Relaxed point defects in Er2Se3O9 (P-1)

Each is one defect in a periodic cell, named by the atoms that it adds and removes. Nearby atoms may have rearranged, and its site needn't be the most stable one. Unless it was free, the lattice is the bulk crystal's, which may come from another functional.

Se in place of one O atom (Er12O53Se19, charge +3, atomic moments summing to 0.7 μB), loosely relaxed in r2SCAN:
84
Lattice="-0.213 -5.5647 8.1822 -0.6731 9.0971 8.1659 -10.2007 -7.3125 -0.0011" pbc="T T T"
O -3.539 -2.835 1.025
O -8.149 -4.971 1.251
O -5.687 -4.769 1.394
Se -0.67 -1.246 1.608
O -3.718 0.063 2.455
O -0.263 0.176 2.502
O -7.085 -2.437 2.989
Er -6.914 -4.728 3.381
Se -3.832 -1.421 3.505
O -9.117 -4.657 3.637
O -4.684 -4.418 3.738
O -1.401 2.998 3.688
O -8.224 -8.244 4.458
O -2.526 -1.004 4.479
O -5.026 -0.892 4.572
Se -3.356 -4.54 4.842
Er -0.218 -0.906 4.796
Se -10.319 -4.47 4.862
Er -7.296 -1.015 4.959
O -10.305 -10.472 5.339
O -7.118 -3.274 5.444
O -0.353 1.277 5.376
O -6.84 -5.768 5.627
O -3.676 1.763 5.593
Er -6.969 -7.967 6.291
Se -6.387 -4.373 6.528
Er -10.697 -0.516 6.521
Er -3.702 -0.291 6.511
Se -3.317 3.193 6.521
O -4.816 -7.933 6.817
O -1.477 -0.708 6.777
O -9.15 -7.882 6.887
O -8.435 -0.841 6.912
O -5.923 -0.562 6.946
O -3.675 -2.388 7.181
O -0.535 4.727 7.169
O -4.482 3.276 7.721
Se -3.524 -7.431 7.841
O -0.879 -4.011 7.802
Se -10.498 -7.394 7.854
O -7.371 -4.521 7.932
Se -7.253 -0.224 7.988
Se -3.263 -3.61 8.184
Se -7.48 3.658 8.446
Se -0.635 3.694 8.472
O -10.373 0.407 8.57
O -3.37 0.488 8.561
O -10.471 -8.517 9.097
O -7.046 -1.455 9.118
O -4.959 -3.64 9.208
Se -5.356 -5.367 9.435
O -1.957 4.286 9.378
O -9.66 -2.953 9.551
O -2.591 -2.929 9.577
Se -4.559 0.578 9.75
Er -4.15 4.136 9.821
Er -10.542 -10.527 9.92
Se -7.931 -7.055 9.902
Er -7.563 -3.358 9.9
O -8.045 -5.581 10.723
O -4.155 1.956 10.684
O -7.44 2.223 10.904
O -4.068 -0.556 10.962
O -0.83 6.793 11.04
O -0.657 2.408 11.092
Se -7.699 0.655 11.392
O -6.059 -3.089 11.642
Er -10.862 -2.741 11.556
Er -3.847 -2.67 11.554
Se -0.766 0.814 11.555
O -2.882 4.525 11.734
O -8.534 -2.597 11.88
O -6.446 0.476 12.587
O -9.726 -6.667 12.767
O -1.983 0.857 12.765
Er -4.182 0.84 12.948
Se -7.194 -2.837 12.957
O -4.098 -1.369 13.419
O -7.507 -4.375 13.497
O -4.127 2.983 13.532
O -10.956 -3.861 13.911
Se -10.538 -2.444 14.777
O -2.986 0.87 15.09
O -7.726 -0.782 15.39

Se in place of one O atom (Er12O53Se19, charge +1, atomic moments summing to 0.7 μB), loosely relaxed in r2SCAN:
84
Lattice="-0.213 -5.5647 8.1822 -0.6731 9.0971 8.1659 -10.2007 -7.3125 -0.0011" pbc="T T T"
O -8.052 -4.906 1.309
Se -0.643 -1.319 1.606
Se -5.565 -2.719 1.737
O -0.233 0.108 2.468
O -7.31 -2.246 2.638
O -3.579 0.522 2.753
Se -3.677 -1.045 3.323
Er -6.969 -4.645 3.426
O -4.628 -4.856 3.603
O -9.148 -4.769 3.622
O -1.405 2.931 3.673
O -8.213 -7.991 4.522
O -4.951 -0.923 4.489
O -2.463 -1.074 4.563
Se -3.399 -4.676 4.811
Se -10.352 -4.567 4.846
Er -0.237 -1.003 4.825
Er -7.18 -0.875 4.777
O -6.951 -3.128 5.188
O -10.227 -10.54 5.312
O -0.42 1.19 5.381
O -6.971 -5.583 5.676
O -3.695 1.607 5.68
Er -7.074 -7.76 6.506
Se -6.51 -4.139 6.528
Er -3.707 -0.565 6.468
Er -10.641 -0.511 6.496
Se -3.287 3.012 6.576
O -8.425 -0.732 6.747
O -9.273 -8.063 6.834
O -1.523 -0.903 6.831
O -5.947 -0.598 6.875
O -10.686 -2.564 7.189
O -3.8 -2.618 7.152
O -7.681 -3.844 7.684
Se -10.558 -7.518 7.847
O -0.643 -4.139 7.785
Se -7.275 -0.041 7.82
O -4.427 3.093 7.831
Se -3.596 -7.562 7.918
O -7.448 -6.583 8.397
Se -10.669 -3.651 8.449
Se -3.76 -3.679 8.443
Se -7.41 3.785 8.424
O -3.343 0.243 8.588
O -10.356 0.33 8.559
O -7.262 -1.084 9.131
O -4.24 5.871 9.129
O -10.418 -8.549 9.164
O -5.098 -3.15 9.39
O -1.834 4.169 9.385
O -2.606 -3.011 9.527
O -9.558 -3 9.577
Se -8.306 -6.501 9.814
Er -0.391 -3.287 9.848
Er -7.325 -3.119 9.824
Se -4.509 0.369 9.786
Er -3.913 3.842 9.893
O -7.551 -5.265 10.712
O -4.05 1.767 10.701
O -7.329 2.361 10.931
O -0.636 2.313 11.028
O -0.797 6.725 11.033
O -4.027 -0.681 11.06
Er -3.859 -2.888 11.523
Se -0.826 0.731 11.538
Se -7.686 0.814 11.488
Er -10.775 -2.813 11.567
O -6.069 -2.931 11.75
O -2.802 4.37 11.804
O -8.519 -2.494 11.857
O -9.677 -6.73 12.622
O -6.44 0.602 12.663
O -1.962 0.858 12.825
Se -7.236 -2.716 12.998
Er -4.188 0.718 13.006
O -7.517 -4.28 13.516
O -4.064 -1.482 13.538
O -4.052 2.895 13.643
O -10.802 -3.92 13.854
Se -10.362 -2.499 14.733
O -5.475 1.052 14.984
O -2.953 0.934 15.206
O -7.779 -0.76 15.277

Se in place of one O atom (Er12O53Se19, charge +5, atomic moments summing to 0.7 μB), loosely relaxed in r2SCAN:
84
Lattice="-0.213 -5.5647 8.1822 -0.6731 9.0971 8.1659 -10.2007 -7.3125 -0.0011" pbc="T T T"
O -3.488 -2.866 1.048
O -8.2 -5.186 1.32
O -5.747 -4.724 1.386
Se -0.687 -1.215 1.548
O -0.294 0.177 2.524
O -3.916 0.009 2.626
O -7.423 -2.601 2.907
Er -6.887 -4.814 3.434
Se -3.708 -1.567 3.544
O -4.693 -4.432 3.702
O -9.122 -5.013 3.827
O -1.297 3.061 3.837
O -8.197 -8.279 4.419
O -2.476 -0.97 4.527
Er -10.382 -8.247 4.637
O -4.962 -1.33 4.635
Se -3.395 -4.582 4.839
Er -7.273 -1.087 4.811
Se -10.213 -4.353 4.956
O -0.166 -3.089 5.321
O -3.585 -6.129 5.403
O -7.225 -3.312 5.362
O -3.763 1.704 5.599
O -6.793 -5.764 5.711
O -0.567 1.404 5.681
Er -6.894 -7.964 6.245
Er -10.671 -0.484 6.484
Er -3.752 -0.377 6.511
Se -9.957 -11.447 6.593
Se -6.527 -4.289 6.585
Se -3.355 3.097 6.584
O -9.114 -7.581 6.763
O -8.432 -0.815 6.799
O -5.93 -0.608 6.827
O -1.401 -0.628 6.797
O -0.64 4.745 7.081
O -7.307 -9.769 7.321
Se -10.489 -6.828 7.341
O -3.505 -2.451 7.298
O -4.573 3.262 7.719
O -7.66 -4.377 7.847
Se -7.242 -0.151 7.838
Se -3.57 -7.449 7.869
O -1.012 -3.827 7.86
Se -3.011 -3.711 8.196
Se -7.519 3.676 8.442
Se -0.63 3.754 8.432
O -10.364 0.477 8.548
O -3.397 0.459 8.529
O -7.053 -1.31 9.045
O -5.215 -3.856 9.327
O -1.969 4.256 9.37
O -9.86 -8.391 9.536
O -9.69 -2.799 9.472
Se -8.347 -7.645 9.632
Se -5.539 -5.481 9.663
O -2.582 -3.08 9.71
Er -7.565 -3.185 9.836
Se -4.536 0.534 9.775
Er -4.186 4.096 9.821
Er -10.5 -10.526 10.046
O -6.887 -5.375 10.652
O -4.124 1.929 10.675
O -7.336 2.167 10.91
O -10.59 -4.883 11.013
O -3.959 -0.574 10.987
O -0.902 6.797 10.981
Se -7.633 0.6 11.376
Se -0.796 0.882 11.503
Er -0.697 4.569 11.473
Er -3.9 -2.681 11.627
O -6.102 -2.815 11.678
O -8.609 -2.585 11.841
O -2.895 4.425 11.755
O -6.404 0.42 12.597
O -9.729 -6.739 12.657
O -1.954 1.122 12.75
Se -7.294 -2.827 12.953
Er -4.135 0.824 12.97
O -7.48 -4.436 13.325
O -3.977 -1.384 13.483
O -0.829 3.54 13.961
O -5.462 1.021 14.997
O -2.935 1.031 15.136

Se in place of one O atom (Er12O53Se19, charge -1, atomic moments summing to 0.7 μB), loosely relaxed in r2SCAN:
84
Lattice="-0.213 -5.5647 8.1822 -0.6731 9.0971 8.1659 -10.2007 -7.3125 -0.0011" pbc="T T T"
O -8.173 -4.94 1.221
O -5.679 -4.685 1.374
Se -0.667 -1.308 1.605
O -0.236 0.106 2.499
O -3.484 0.558 2.833
O -7.299 -2.336 2.964
Se -3.812 -1.005 3.327
Er -6.93 -4.534 3.379
O -9.151 -4.737 3.582
O -1.408 2.957 3.649
O -4.641 -4.377 3.659
O -8.229 -8.149 4.528
O -2.533 -1.22 4.495
O -5.008 -0.795 4.555
Se -3.371 -4.562 4.82
Se -10.341 -4.546 4.811
Er -0.249 -0.983 4.794
Er -7.231 -0.923 4.913
O -10.262 -10.531 5.314
O -6.977 -3.156 5.291
O -0.415 1.204 5.329
O -7.018 -5.633 5.592
O -3.689 1.613 5.689
Er -6.891 -7.806 6.41
Er -3.711 -0.552 6.48
Er -10.688 -0.539 6.482
Se -3.285 3.044 6.549
Se -6.58 -4.262 6.579
O -1.473 -0.824 6.769
O -9.173 -7.905 6.889
O -8.442 -0.765 6.877
O -5.943 -0.622 6.994
O -7.081 -9.803 7.213
O -3.816 -2.605 7.161
O -0.542 4.725 7.187
O -7.844 -3.965 7.664
Se -3.57 -7.501 7.831
O -0.735 -4.163 7.767
O -4.458 3.192 7.754
Se -10.523 -7.466 7.854
Se -7.282 -0.163 7.983
Se -7.48 3.736 8.438
Se -3.793 -3.675 8.452
O -3.357 0.325 8.55
Se -0.519 3.637 8.453
O -10.371 0.345 8.57
Se -6.022 -6.365 8.685
O -10.486 -8.588 9.095
O -3.948 6.088 9.107
O -7.259 -1.29 9.219
O -5.106 -3.116 9.412
O -1.872 4.121 9.398
O -2.626 -3.002 9.525
O -9.586 -3.01 9.559
Se -4.536 0.479 9.745
Er -7.358 -3.388 9.832
Er -0.417 -3.295 9.838
Er -4.12 4.077 9.826
Se -8.248 -6.758 10.081
O -4.124 1.895 10.626
O -7.79 -5.35 11.001
O -10.773 -5.011 11.02
O -4.048 -0.595 11.002
O -7.459 2.366 10.961
O -0.825 6.717 11.022
Er -10.82 -2.844 11.521
Er -3.885 -2.832 11.493
Se -0.671 0.708 11.518
Se -7.708 0.794 11.459
O -6.093 -3.033 11.766
O -2.847 4.377 11.755
O -8.557 -2.604 11.856
O -6.427 0.613 12.615
O -1.929 0.855 12.719
O -9.693 -6.722 12.795
Se -7.267 -2.748 13.001
Er -4.107 0.767 12.968
O -4.013 -1.485 13.451
O -4.289 2.963 13.492
O -7.523 -4.257 13.665
O -10.868 -3.919 13.839
Se -10.435 -2.512 14.73
O -5.346 0.857 14.887
O -2.889 1.037 15.032

Se in place of one O atom (Er12O53Se19, charge -3, atomic moments summing to 0.7 μB), loosely relaxed in r2SCAN:
84
Lattice="-0.213 -5.5647 8.1822 -0.6731 9.0971 8.1659 -10.2007 -7.3125 -0.0011" pbc="T T T"
O -3.315 -2.952 1.011
O -8.177 -4.925 1.184
O -5.665 -4.692 1.357
Se -0.652 -1.297 1.605
O -0.221 0.133 2.474
O -3.421 0.578 2.858
O -7.146 -2.342 3.035
Se -3.828 -0.984 3.314
Er -6.91 -4.416 3.385
O -9.144 -4.719 3.563
O -1.403 2.989 3.642
O -4.609 -4.386 3.673
O -2.544 -1.266 4.468
O -8.224 -8.124 4.556
O -4.995 -0.734 4.555
Se -10.325 -4.513 4.794
Se -3.335 -4.544 4.829
Er -7.262 -0.988 4.771
Er -0.241 -0.968 4.804
O -10.238 -10.53 5.32
O -6.978 -3.17 5.324
O -0.417 1.237 5.31
O -6.971 -5.628 5.584
O -3.684 1.597 5.715
Er -0.516 6.721 6.445
Er -6.878 -7.729 6.491
Er -3.73 -0.581 6.482
Se -3.276 3.038 6.545
Se -6.539 -4.277 6.601
O -1.497 -0.819 6.713
O -8.449 -0.831 6.842
O -9.213 -7.865 6.858
O -5.933 -0.669 7.005
O -7.073 -9.79 7.196
O -3.787 -2.644 7.156
O -0.515 4.661 7.176
O -7.844 -4.006 7.645
Se -10.554 -7.397 7.825
O -0.728 -4.137 7.771
O -4.434 3.207 7.762
Se -3.567 -7.451 7.878
Se -7.302 -0.267 7.974
Se -7.475 3.748 8.423
Se -3.76 -3.697 8.467
O -10.381 0.347 8.55
Se -0.52 3.605 8.469
O -3.39 0.302 8.556
Se -5.904 -6.215 8.675
O -10.549 -8.543 9.051
O -7.269 -1.408 9.199
O -5.063 -3.101 9.421
O -1.871 4.154 9.392
O -2.602 -2.974 9.533
O -9.58 -3.039 9.56
Er -7.35 -3.582 9.799
Er -0.396 -3.247 9.828
Se -4.56 0.497 9.759
Er -4.109 4.111 9.833
Se -8.647 -6.776 10.034
O -4.116 1.922 10.601
O -7.48 2.375 10.94
O -7.925 -5.4 10.966
O -4.074 -0.573 11.021
O -0.786 6.739 11.023
O -0.669 2.333 11.091
Er -10.791 -2.86 11.521
Er -3.887 -2.815 11.471
Se -0.672 0.685 11.454
Se -7.686 0.822 11.501
O -6.087 -3.111 11.746
O -2.821 4.421 11.753
O -8.553 -2.618 11.87
O -6.411 0.687 12.665
O -9.75 -6.787 12.798
O -1.951 0.878 12.766
Se -7.252 -2.794 12.986
Er -4.066 0.767 13.034
O -4.034 -1.511 13.444
O -4.213 2.982 13.517
O -7.529 -4.295 13.653
O -10.879 -3.918 13.861
Se -10.426 -2.517 14.737
O -5.332 0.889 14.929
O -2.902 0.927 15.09

Se in place of one Er atom (Er11O54Se19, charge +1), loosely relaxed in r2SCAN:
84
Lattice="-0.213 -5.5647 8.1822 -0.6731 9.0971 8.1659 -10.2007 -7.3125 -0.0011" pbc="T T T"
O -3.338 -2.973 0.983
O -8.188 -4.898 1.232
O -5.696 -4.748 1.345
Se -0.583 -1.311 1.587
O -0.215 0.123 2.477
O -3.573 0.599 2.786
O -7.118 -2.343 2.857
Er -6.918 -4.579 3.344
Se -3.816 -1.006 3.292
O -9.132 -4.722 3.612
O -4.658 -4.404 3.64
O -1.399 2.929 3.671
O -2.43 -1.29 4.238
O -8.251 -8.112 4.608
O -4.934 -0.876 4.575
Se -10.33 -4.552 4.841
Se -3.384 -4.544 4.8
Er -7.118 -0.956 4.811
Er -0.307 -0.976 4.76
O -10.334 -10.508 5.307
O -3.619 -6.108 5.332
O -7.016 -3.194 5.309
O -0.378 1.197 5.367
O -3.677 1.689 5.642
O -6.937 -5.671 5.697
Er -6.975 -7.832 6.509
Er -10.618 -0.48 6.497
Se -6.52 -4.252 6.573
Se -3.269 3.054 6.581
O -8.328 -0.804 6.827
O -1.68 -0.811 6.769
Se -3.68 -0.623 6.832
O -9.365 -8.005 6.929
O -5.823 -0.664 6.997
O -3.768 -2.358 7.103
O -0.543 4.794 7.185
O -7.691 -4.102 7.775
O -0.806 -4.1 7.78
O -4.452 3.139 7.782
Se -3.581 -7.428 7.92
Se -7.226 -0.12 7.928
Se -0.447 -0.138 7.898
Se -7.527 3.693 8.43
Se -0.539 3.684 8.435
Se -3.776 -3.565 8.493
O -3.375 0.101 8.5
O -10.281 0.409 8.543
O -6.704 -6.981 8.57
O -7.218 -1.183 9.218
O -0.457 -1.218 9.16
O -5.149 -3.104 9.32
O -1.89 4.164 9.382
O -9.604 -2.973 9.546
O -2.668 -2.911 9.562
Se -7.846 -6.832 9.798
Se -4.629 0.428 9.802
Er -4.136 4.095 9.808
Er -7.421 -3.262 9.861
Er -0.398 -3.292 9.876
O -4.065 1.838 10.516
O -7.384 -5.422 10.673
O -10.741 -4.998 10.981
O -10.882 -0.574 10.99
O -4.115 -0.615 11.021
O -7.461 2.323 10.974
Er -10.847 -2.809 11.523
Se -7.734 0.776 11.546
Se -0.715 0.758 11.554
Er -3.877 -2.884 11.662
O -2.865 4.365 11.741
O -6.103 -2.937 11.75
O -8.582 -2.657 11.871
O -9.638 -6.644 12.719
O -6.433 0.624 12.687
O -1.936 0.909 12.766
Se -7.282 -2.784 13.008
Er -4.153 0.799 13.077
O -3.985 -1.398 13.529
O -7.467 -4.346 13.564
O -10.884 -3.886 13.86
Se -10.498 -2.458 14.743
O -5.414 1.008 15.001
O -2.915 1.182 15.119
O -7.779 -0.776 15.348

Se in place of one Er atom (Er11O54Se19, charge +2, atomic moments summing to 0.9 μB), loosely relaxed in r2SCAN:
84
Lattice="-0.213 -5.5647 8.1822 -0.6731 9.0971 8.1659 -10.2007 -7.3125 -0.0011" pbc="T T T"
O -8.18 -4.901 1.235
O -3.399 -2.76 1.165
O -5.686 -4.721 1.348
Se -0.516 -1.321 1.575
O -0.205 0.116 2.485
O -7.142 -2.353 2.846
O -3.511 0.505 2.759
Er -6.921 -4.587 3.347
Se -3.776 -1.04 3.319
O -9.14 -4.725 3.612
O -4.653 -4.388 3.653
O -1.415 2.923 3.656
O -2.409 -1.51 4.138
O -4.952 -1.002 4.512
O -8.217 -8.113 4.61
Er -0.224 -0.985 4.742
Se -10.35 -4.571 4.831
Se -3.381 -4.545 4.817
Er -7.212 -0.983 4.775
O -10.342 -10.505 5.3
O -7.024 -3.194 5.298
O -0.409 1.17 5.334
O -3.625 -6.105 5.364
O -3.716 1.691 5.607
O -6.934 -5.669 5.691
Er -6.966 -7.822 6.526
Er -10.609 -0.464 6.508
Se -3.265 3.046 6.548
Se -6.526 -4.248 6.566
O -8.314 -0.839 6.816
O -1.715 -0.811 6.755
O -9.379 -8.023 6.906
Se -3.688 -0.622 6.883
O -5.787 -0.636 6.972
O -3.782 -2.35 7.142
O -0.553 4.809 7.169
O -7.7 -4.104 7.766
O -0.809 -4.106 7.777
O -4.425 3.203 7.767
Se -7.219 -0.135 7.913
Se -0.458 -0.147 7.879
Se -3.594 -7.337 7.958
Se -7.513 3.708 8.431
Se -0.573 3.716 8.432
Se -3.769 -3.599 8.477
O -3.394 0.109 8.477
O -10.201 0.428 8.543
O -6.7 -6.965 8.578
O -0.483 -1.22 9.144
O -7.165 -1.205 9.193
O -5.133 -3.185 9.35
O -1.911 4.249 9.376
O -9.617 -2.972 9.539
O -2.669 -2.958 9.564
Se -7.861 -6.837 9.787
Se -4.647 0.49 9.821
Er -4.133 4.167 9.805
Er -7.44 -3.277 9.851
Er -0.385 -3.295 9.866
O -4.049 1.891 10.502
O -7.411 -5.433 10.682
O -10.786 -5.001 10.97
O -10.814 -0.571 10.99
O -4.126 -0.574 11.012
O -7.431 2.313 10.97
Er -10.852 -2.81 11.527
Er -3.893 -2.841 11.632
Se -7.688 0.773 11.559
Se -0.775 0.767 11.563
O -6.101 -2.954 11.739
O -2.871 4.355 11.75
O -8.583 -2.678 11.865
O -9.678 -6.648 12.711
O -6.404 0.651 12.723
O -1.964 0.944 12.802
Se -7.284 -2.816 13
Er -4.158 0.81 13.135
O -7.459 -4.385 13.537
O -3.966 -1.397 13.494
O -10.883 -3.881 13.856
Se -10.501 -2.453 14.739
O -5.401 1.003 15.083
O -2.919 1.185 15.23
O -7.775 -0.764 15.348
